Relaxed point defects in ScVGe (I4/mmm)

Each is one defect in a periodic cell, named by the atoms that it adds and removes. Nearby atoms may have rearranged, and its site needn't be the most stable one. Unless it was free, the lattice is the bulk crystal's, which may come from another functional.

One Sc vacancy (Ge18Sc17V18), relaxed in PBEsol:
53
Lattice="5.5641 5.5641 7.2132 5.5641 -5.5641 7.2132 22.2564 0 14.4263" pbc="T T T"
Sc 3.716 0 2.508
Ge 7.431 0 5.389
V 5.564 -3.728 7.195
V 7.396 -1.883 7.222
V 5.564 0 7.209
V 9.253 0 7.232
V 7.396 1.883 7.222
V 5.564 3.728 7.195
Ge 7.413 0 9.048
Ge 7.337 -3.791 9.067
Ge 11.128 0 9.068
Ge 7.337 3.791 9.067
Sc 9.234 -1.894 9.705
Sc 13.022 -1.894 9.705
Sc 9.234 1.894 9.705
Sc 13.022 1.894 9.705
Sc 11.128 -3.72 11.906
Sc 11.128 0 11.882
Sc 14.848 0 11.906
Sc 11.128 3.72 11.906
Ge 12.987 -1.859 12.569
Ge 16.692 -1.867 12.602
Ge 12.987 1.859 12.569
Ge 16.692 1.867 12.602
V 16.692 -3.689 14.445
V 14.809 -1.832 14.435
V 18.575 -1.832 14.435
V 12.964 0 14.408
V 16.692 0 14.422
V 20.42 0 14.408
V 14.809 1.832 14.435
V 18.575 1.832 14.435
V 16.692 3.689 14.445
Ge 16.692 -1.849 16.261
Ge 20.484 -1.773 16.28
Ge 16.692 1.849 16.261
Ge 20.484 1.773 16.28
Sc 22.256 -3.716 16.934
Sc 18.541 0 16.934
Sc 22.256 3.716 16.934
Sc 20.418 -1.838 19.139
Sc 24.094 -1.838 19.139
Sc 20.418 1.838 19.139
Sc 24.094 1.838 19.139
Ge 25.962 -3.705 19.782
Ge 25.953 0 19.815
Ge 25.962 3.705 19.782
Ge 22.256 0 19.89
V 25.989 -1.883 21.648
V 25.989 1.883 21.648
V 24.131 0 21.658
Ge 25.972 0 23.474
Sc 29.665 0 26.333

One V vacancy (Ge18Sc18V17), relaxed in PBEsol:
53
Lattice="5.5641 5.5641 7.2132 5.5641 -5.5641 7.2132 22.2564 0 14.4263" pbc="T T T"
Sc 3.701 0.003 2.515
Ge 7.421 0.013 5.375
V 7.418 -1.812 7.213
V 9.28 -0.037 7.213
V 5.564 0.096 7.213
V 7.516 1.855 7.213
V 5.564 3.613 7.213
Ge 7.44 -3.709 9.009
Ge 7.421 0.013 9.051
Ge 11.128 -0.008 9.06
Ge 7.421 3.696 9.051
Sc 9.265 -1.857 9.728
Sc 12.991 -1.857 9.728
Sc 9.302 1.855 9.757
Sc 12.955 1.855 9.757
Sc 11.128 -3.709 11.923
Sc 14.829 0.003 11.911
Sc 11.128 0.007 11.974
Sc 11.128 3.703 11.974
Ge 12.985 -1.868 12.588
Ge 16.692 -1.847 12.579
Ge 13.004 1.855 12.63
Ge 16.692 1.855 12.585
V 16.692 -3.709 14.426
V 14.844 -1.818 14.426
V 18.541 -1.818 14.426
V 12.982 -0.042 14.426
V 16.692 0.013 14.426
V 20.403 -0.042 14.426
V 14.859 1.855 14.426
V 18.526 1.855 14.426
V 16.692 3.696 14.426
Ge 20.38 1.855 16.222
Ge 20.399 -1.868 16.264
Ge 16.692 -1.847 16.273
Ge 16.692 1.855 16.267
Sc 22.256 -3.709 16.93
Sc 18.555 0.003 16.941
Sc 22.256 0.007 16.879
Sc 22.256 3.703 16.879
Sc 20.393 -1.857 19.125
Sc 24.12 -1.857 19.125
Sc 20.43 1.855 19.096
Sc 24.083 1.855 19.096
Ge 25.944 -3.709 19.844
Ge 22.256 -0.008 19.793
Ge 25.963 0.013 19.802
Ge 25.963 3.696 19.802
V 25.967 -1.812 21.64
V 24.105 -0.037 21.64
V 25.869 1.855 21.64
Ge 25.963 0.013 23.477
Sc 29.684 0.003 26.338

One Ge vacancy (Ge17Sc18V18), relaxed in PBEsol:
53
Lattice="5.5641 5.5641 7.2132 5.5641 -5.5641 7.2132 22.2564 0 14.4263" pbc="T T T"
Sc 3.693 0 2.514
Ge 7.437 0 5.37
V 5.564 -3.696 7.205
V 7.429 -1.851 7.214
V 5.564 0 7.208
V 9.256 0 7.218
V 7.429 1.851 7.214
V 5.564 3.696 7.205
Ge 7.422 -3.706 9.046
Ge 7.411 0 9.049
Ge 11.128 0 9.007
Ge 7.422 3.706 9.046
Sc 9.276 -1.852 9.722
Sc 12.98 -1.852 9.722
Sc 9.276 1.852 9.722
Sc 12.98 1.852 9.722
Sc 11.128 -3.717 11.915
Sc 11.128 0 11.913
Sc 14.845 0 11.915
Sc 11.128 3.717 11.915
Ge 12.992 -1.864 12.583
Ge 16.692 -1.872 12.583
Ge 12.992 1.864 12.583
Ge 16.692 1.872 12.583
V 16.692 -3.691 14.431
V 14.842 -1.865 14.427
V 18.543 -1.865 14.427
V 12.996 0 14.418
V 16.692 0 14.421
V 20.389 0 14.418
V 14.842 1.865 14.427
V 18.543 1.865 14.427
V 16.692 3.691 14.431
Ge 20.399 -1.858 16.259
Ge 16.692 -1.847 16.262
Ge 16.692 1.847 16.262
Ge 20.399 1.858 16.259
Sc 22.256 -3.693 16.94
Sc 18.563 0 16.94
Sc 22.256 0 16.864
Sc 22.256 3.693 16.94
Sc 20.438 -1.819 19.154
Sc 24.075 -1.819 19.154
Sc 20.438 1.819 19.154
Sc 24.075 1.819 19.154
Ge 25.956 -3.7 19.797
Ge 25.948 0 19.796
Ge 25.956 3.7 19.797
V 25.955 -1.851 21.641
V 24.129 0 21.644
V 25.955 1.851 21.641
Ge 25.973 0 23.476
Sc 29.668 0 26.341
